Relaxed structures from a DFT study of an adlayer of NH2 on Al-terminated θ-CuAl2(001)

They can include metastable forms and reference structures, such as a clean host or a free molecule. Learned potentials proposed many of the starting structures, and made any amorphous part.

A slab (Al64Cu24H42N21), relaxed in rev-vdW-DF2 with the first 48 atoms held:
151
Lattice="12.0884 0 0 0 12.0884 0 0 0 25" pbc="T T F"
Al 3.979 0.957 6
Al 10.023 0.957 6
Al 0.957 2.065 6
Al 7.001 2.065 6
Al 5.088 3.979 6
Al 11.132 3.979 6
Al 2.065 5.088 6
Al 8.11 5.088 6
Al 3.979 7.001 6
Al 10.023 7.001 6
Al 0.957 8.11 6
Al 7.001 8.11 6
Al 5.088 10.023 6
Al 11.132 10.023 6
Al 2.065 11.132 6
Al 8.11 11.132 6
Cu 0 0 7.218
Cu 6.044 0 7.218
Cu 3.022 3.022 7.218
Cu 9.066 3.022 7.218
Cu 0 6.044 7.218
Cu 6.044 6.044 7.218
Cu 3.022 9.066 7.218
Cu 9.066 9.066 7.218
Al 2.065 0.957 8.435
Al 8.11 0.957 8.435
Al 5.088 2.065 8.435
Al 11.132 2.065 8.435
Al 0.957 3.979 8.435
Al 7.001 3.979 8.435
Al 3.979 5.088 8.435
Al 10.023 5.088 8.435
Al 2.065 7.001 8.435
Al 8.11 7.001 8.435
Al 5.088 8.11 8.435
Al 11.132 8.11 8.435
Al 0.957 10.023 8.435
Al 7.001 10.023 8.435
Al 3.979 11.132 8.435
Al 10.023 11.132 8.435
Cu 0 0 9.653
Cu 6.044 0 9.653
Cu 3.022 3.022 9.653
Cu 9.066 3.022 9.653
Cu 0 6.044 9.653
Cu 6.044 6.044 9.653
Cu 3.022 9.066 9.653
Cu 9.066 9.066 9.653
Al 2.108 5.136 10.742
Al 3.957 6.974 10.693
Al 7.017 8.05 10.715
Al 5.239 10.084 10.687
Al 3.887 0.902 10.785
Al 6.973 2.231 10.768
Al 10.016 6.962 10.793
Al 1.006 8.163 10.845
Al 8.182 11.22 10.847
Al 0.866 2.02 10.881
Al 11.111 3.993 10.866
Al 8.002 5.105 10.911
Al 11.077 9.953 10.921
Al 1.989 11.053 10.878
Al 4.931 4.018 10.985
Al 10.129 1.086 11.189
Cu 3.261 9.139 11.916
Cu 5.949 0.389 12.069
Cu 2.935 2.82 12.078
Cu 5.868 5.987 12.083
Cu 0.055 6.264 12.148
Cu 8.947 8.968 12.093
Cu 8.947 3.2 12.222
Cu 12.085 11.802 12.245
Al 5.282 8.311 12.731
Al 1.084 4.198 12.938
H 3.17 7.059 13.145
Al 4.286 10.991 13.093
Al 1.921 0.906 13.246
Al 7.977 1.176 13.186
Al 7.647 7.213 13.293
Al 7.05 10.665 13.341
Al 9.812 11.168 13.335
Al 10.568 7.664 13.445
Al 10.533 4.588 13.451
H 2.304 8.976 13.59
Al 11.359 1.534 13.852
Al 4.753 2.258 13.946
Al 4.528 5.323 14.07
N 3.169 6.662 14.11
N 2.951 11.709 14.215
Al 0.285 10.214 14.323
H 2.76 3.53 14.407
Al 7.951 4.086 14.354
N 6.252 8.18 14.393
N 1.622 8.853 14.374
Al 1.31 6.852 14.485
N 6.281 3.261 14.635
H 3.603 7.426 14.649
N 8.468 10.318 14.637
N 5.551 10.8 14.61
H 2.428 10.918 14.59
N 3.707 3.719 14.723
N 7.688 5.94 14.735
N 10.399 6.107 14.698
H 8.529 9.299 14.717
N 1.005 1.569 14.829
N 10.826 3.142 14.76
N 1.14 4.855 14.835
N 10.456 0.187 14.873
N 11.033 8.925 14.879
H 3.468 0.053 15.012
H 6.746 2.356 14.978
H 6.693 5.989 15.007
H 6.561 8.96 14.973
N 7.745 1.057 15.103
H 5.815 7.5 15.057
H 5.382 11.721 15.062
H 2.177 9.022 15.228
H 1.288 2.455 15.252
H 9.938 2.966 15.276
H 0.259 4.721 15.333
H 11.232 6.235 15.295
H 10.194 9.354 15.273
H 5.274 10.103 15.311
H 9.614 0.488 15.379
H 9.649 6.082 15.385
H 7.24 0.289 15.543
H 11.51 3.229 15.519
H 5.893 3.658 15.502
H 1.879 4.662 15.519
H 0.927 0.863 15.579
N 4.609 1.245 15.649
H 8.116 6.232 15.623
H 11.481 8.38 15.639
H 8.379 10.741 15.572
H 11.142 11.909 15.562
H 8.245 1.613 15.809
H 3.73 3.73 15.754
N 5.098 5.915 15.859
N 0.593 10.961 16.083
H 3.813 1.565 16.21
N 8.552 3.636 16.165
H 5.428 1.359 16.254
N 0.851 7.099 16.309
H 4.288 6.272 16.377
H 1.527 11.186 16.432
H 5.657 5.401 16.546
H 9.24 4.213 16.656
H 7.792 3.477 16.833
H 1.023 7.965 16.823
H 0.128 10.447 16.837
H 0.833 6.339 16.99
